Relaxed surfaces of Tm3As2S3 (I4/mmm)

Miller indices refer to the conventional cell with roughly a = 3.8 Å, c = 22.9 Å. A slab's termination, or an adsorbate's site, needn't be the most stable one. Unless it was free, the lattice is the bulk crystal's, which may come from another functional.

A (001) slab (2 As, 3 S and 3 Tm atoms), relaxed in r2SCAN+rVV10 with the first 4 atoms held:
8
Lattice="3.785 0 0 0 3.785 0 0 0 24.1106" pbc="T T F"
S 0 0 10.308
Tm 1.892 1.892 11.161
As 1.892 0 13.384
As 0 1.892 13.384
S 1.892 1.892 7.413
Tm 0 0 7.767
Tm 0 0 15.717
S 1.892 1.892 16.521

A (112) slab (8 As, 12 S and 12 Tm atoms), relaxed in r2SCAN+rVV10:
32
Lattice="5.3528 0 0 0 11.7768 0 0 0 24.7149" pbc="T T F"
S 2.676 8.552 7.863
Tm 0 7.889 8.082
As 1.437 5.371 8.324
As 3.916 5.371 8.324
S 0 10.859 8.354
Tm 2.676 11.068 8.588
S 2.676 1.906 9.009
Tm 0 2.972 9.252
Tm 2.676 7.184 10.353
S 0 7.962 10.665
Tm 0 10.589 11.044
As 1.339 4.719 11.05
As 4.014 4.719 11.05
S 2.676 10.398 11.054
S 0 1.405 11.55
Tm 2.676 2.235 11.722
Tm 0 6.501 12.993
S 2.676 7.331 13.165
As 1.337 4.017 13.665
As 4.016 4.017 13.665
Tm 2.676 9.924 13.671
S 0 10.115 13.661
S 2.676 0.773 14.05
Tm 0 1.551 14.362
Tm 2.676 5.764 15.462
S 0 6.829 15.706
Tm 0 9.445 16.126
As 1.24 3.365 16.391
As 4.113 3.365 16.391
S 2.676 9.653 16.361
Tm 2.676 0.847 16.633
S 0 0.184 16.851

A (110) slab (16 As, 24 S and 24 Tm atoms), relaxed in r2SCAN+rVV10:
64
Lattice="10.7055 0 0 -2.6764 11.4687 0 0 0 26.0055" pbc="T T F"
As 9.213 5.838 7.693
As 6.785 5.897 7.722
S 2.674 0.231 8.946
S 2.613 8.798 8.932
S 5.354 11.178 8.945
S 5.375 2.606 9.027
S -0.024 2.664 8.998
Tm 8.004 3.627 9.019
Tm -0.041 7.952 9.144
S 8.103 8.911 9.14
Tm 2.679 11.432 9.15
Tm -0.012 0.051 9.167
Tm 5.423 8.17 9.17
Tm 2.684 3.207 9.261
As 1.412 5.672 10.046
As 3.956 5.725 10.034
As 9.36 5.748 10.313
As 6.673 5.802 10.293
S 8.013 2.684 11.648
Tm -0.029 3.53 11.647
Tm 5.377 3.584 11.636
Tm 2.675 7.939 11.624
Tm 8.025 0.02 11.656
S -0.002 0.107 11.711
Tm 8.037 7.951 11.691
S 0.009 8.783 11.69
Tm -0.003 11.434 11.655
S 2.674 11.358 11.694
S 2.69 2.622 11.752
S 5.352 8.814 11.755
As 1.384 5.726 12.938
As 3.964 5.727 12.925
As 6.742 5.742 13.081
As 9.322 5.743 13.067
S 8.032 0.11 14.311
S -0.009 2.686 14.315
S 5.353 2.655 14.251
Tm 2.668 3.518 14.314
S 8.016 8.846 14.253
S 0.002 11.361 14.294
Tm 2.681 11.449 14.349
Tm 0.003 0.035 14.35
Tm 8.03 3.53 14.382
Tm 0.029 7.938 14.359
Tm 5.328 7.884 14.37
S 2.693 8.785 14.358
As 1.345 5.721 15.693
As 4.032 5.666 15.712
As 6.749 5.744 15.972
As 9.293 5.796 15.959
Tm 8.022 8.262 16.745
Tm 5.283 3.299 16.836
Tm 0.012 11.417 16.839
Tm 8.027 0.037 16.856
S 2.603 2.558 16.866
Tm 0.041 3.516 16.862
Tm 2.702 7.842 16.986
S 0.024 8.804 17.008
S 5.33 8.863 16.978
S 5.352 0.291 17.06
S 8.093 2.671 17.073
S 8.031 11.238 17.06
As 1.493 5.63 18.313
As 3.92 5.572 18.284
